Relaxed structures: Fm-3m Ag(100) on Fm-3m NdN(100)

8 cells of Ag(100) on 5 of NdN(100), with [010] along [01-3]; the film is strained by −0.4% and −0.4% in the plane and +0.5% along its normal. The learned potential PET-MAD placed the film on the substrate, for up to three pairs of terminations. DFT then relaxed up to 6 Å on each side of the interface, with the rest of the substrate held and the rest of the film rigid, and the same atoms of each slab alone.

The interface (Ag48N45Nd45), relaxed in r2SCAN+rVV10:
138
Lattice="3.6376 7.2753 0 -7.2753 3.6376 0 0 0 48" pbc="T T F"
Nd 0.002 0.001 7.099
Nd -3.636 3.639 7.099
Nd 0.002 3.639 7.099
Nd -3.636 7.277 7.099
Nd 0.002 7.277 7.099
N -1.821 1.813 7.217
N -5.459 5.45 7.217
N -1.821 5.45 7.217
N 1.816 5.45 7.217
N -1.821 9.088 7.217
N -0.001 0.002 9.593
N -3.639 3.64 9.593
N -0.002 3.64 9.593
N -3.639 7.277 9.593
N -0.002 7.277 9.593
Nd -1.817 1.819 9.694
Nd -5.455 5.456 9.694
Nd -1.817 5.456 9.694
Nd 1.82 5.456 9.694
Nd -1.817 9.094 9.694
Nd 0 0 12.355
N -1.819 1.819 12.355
Nd -3.638 3.638 12.355
Nd 0 3.638 12.355
N -5.457 5.457 12.355
N -1.819 5.457 12.355
N 1.819 5.457 12.355
Nd -3.638 7.275 12.355
Nd 0 7.275 12.355
N -1.819 9.094 12.355
N 0 0 14.927
Nd -1.819 1.819 14.927
N -3.638 3.638 14.927
N 0 3.638 14.927
Nd -5.457 5.457 14.927
Nd -1.819 5.457 14.927
Nd 1.819 5.457 14.927
N -3.638 7.275 14.927
N 0 7.275 14.927
Nd -1.819 9.094 14.927
Nd 0 0 17.5
N -1.819 1.819 17.5
Nd -3.638 3.638 17.5
Nd 0 3.638 17.5
N -5.457 5.457 17.5
N -1.819 5.457 17.5
N 1.819 5.457 17.5
Nd -3.638 7.275 17.5
Nd 0 7.275 17.5
N -1.819 9.094 17.5
N 0 0 20.072
Nd -1.819 1.819 20.072
N -3.638 3.638 20.072
N 0 3.638 20.072
Nd -5.457 5.457 20.072
Nd -1.819 5.457 20.072
Nd 1.819 5.457 20.072
N -3.638 7.275 20.072
N 0 7.275 20.072
Nd -1.819 9.094 20.072
Nd 0 0 22.644
N -1.819 1.819 22.644
Nd -3.638 3.638 22.644
Nd 0 3.638 22.644
N -5.457 5.457 22.644
N -1.819 5.457 22.644
N 1.819 5.457 22.644
Nd -3.638 7.275 22.644
Nd 0 7.275 22.644
N -1.819 9.094 22.644
Nd -1.82 1.81 25.225
N -0.001 3.639 25.241
Nd -5.448 5.457 25.225
Nd -1.829 5.458 25.225
Nd 1.818 5.467 25.225
Nd -1.82 9.095 25.216
N -0.009 0.008 25.263
N -3.632 3.647 25.263
N -3.645 7.269 25.262
N 0.007 7.27 25.262
N -1.821 9.096 27.584
N -1.795 1.815 27.68
Nd -0.003 3.639 27.698
N -1.829 5.433 27.679
N -5.452 5.486 27.68
N 1.79 5.467 27.679
Nd -7.254 3.634 27.769
Nd -3.644 3.616 27.769
Nd -3.634 7.298 27.767
Nd -0.022 7.282 27.767
Ag -1.414 1.993 30.058
Ag -1.654 5.066 30.051
Ag 1.402 5.289 30.052
Ag -5.635 5.886 30.059
Ag -4.414 3.518 30.742
Ag -2.897 7.429 30.745
Ag -0.155 8.053 30.739
Ag -3.521 10.176 30.748
Ag -0.017 3.657 31.989
Ag -2.608 2.749 32.588
Ag -6.386 4.705 32.593
Ag -3.656 5.475 32.55
Ag -0.927 6.249 32.59
Ag 1.797 7.295 32.551
Ag -4.702 8.203 32.594
Ag -1.837 9.114 32.746
Ag -0.903 1.866 34.605
Ag -4.541 3.685 34.611
Ag -1.812 4.541 34.604
Ag 0.863 5.451 34.605
Ag -5.501 6.413 34.606
Ag -2.772 7.268 34.611
Ag 0.008 8.181 34.612
Ag -3.684 10.049 34.611
Ag -2.747 2.749 36.659
Ag -0.019 3.658 36.659
Ag -6.385 4.568 36.659
Ag -3.657 5.477 36.659
Ag -0.929 6.386 36.659
Ag 1.8 7.296 36.659
Ag -4.566 8.205 36.659
Ag -1.838 9.115 36.659
Ag -0.931 1.838 38.716
Ag -4.569 3.657 38.716
Ag -1.84 4.566 38.716
Ag 0.888 5.476 38.716
Ag -5.478 6.385 38.716
Ag -2.75 7.295 38.716
Ag -0.021 8.204 38.716
Ag -3.659 10.023 38.716
Ag -2.751 2.749 40.735
Ag -0.023 3.658 40.735
Ag -6.389 4.568 40.735
Ag -3.66 5.477 40.735
Ag -0.932 6.387 40.735
Ag 1.796 7.296 40.735
Ag -4.57 8.206 40.735
Ag -1.842 9.115 40.735

The strained slab of Fm-3m Ag(100) alone (Ag48), relaxed in r2SCAN+rVV10:
48
Lattice="3.6376 7.2753 0 -7.2753 3.6376 0 0 0 24" pbc="T T F"
Ag -0.931 1.846 6.9
Ag -4.569 3.665 6.9
Ag -1.841 4.574 6.9
Ag 0.887 5.484 6.9
Ag -5.478 6.393 6.9
Ag -2.75 7.303 6.9
Ag -0.022 8.212 6.9
Ag -3.66 10.031 6.9
Ag -2.749 2.755 8.919
Ag -0.021 3.664 8.919
Ag -6.387 4.573 8.919
Ag -3.658 5.483 8.919
Ag -0.93 6.392 8.919
Ag 1.798 7.302 8.919
Ag -4.568 8.211 8.919
Ag -1.839 9.12 8.919
Ag -0.929 1.845 10.976
Ag -4.566 3.664 10.976
Ag -1.838 4.573 10.976
Ag 0.89 5.482 10.976
Ag -5.476 6.392 10.976
Ag -2.748 7.301 10.976
Ag -0.019 8.211 10.976
Ag -3.657 10.03 10.976
Ag -2.747 2.754 13.024
Ag -0.018 3.664 13.024
Ag -6.384 4.573 13.024
Ag -3.656 5.482 13.024
Ag -0.928 6.392 13.024
Ag 1.801 7.301 13.024
Ag -4.565 8.211 13.024
Ag -1.837 9.12 13.024
Ag -0.93 1.844 15.081
Ag -4.568 3.663 15.081
Ag -1.839 4.572 15.081
Ag 0.889 5.481 15.081
Ag -5.477 6.391 15.081
Ag -2.749 7.3 15.081
Ag -0.021 8.21 15.081
Ag -3.658 10.028 15.081
Ag -2.75 2.755 17.1
Ag -0.022 3.664 17.1
Ag -6.388 4.573 17.1
Ag -3.659 5.483 17.1
Ag -0.931 6.392 17.1
Ag 1.797 7.301 17.1
Ag -4.569 8.211 17.1
Ag -1.841 9.12 17.1
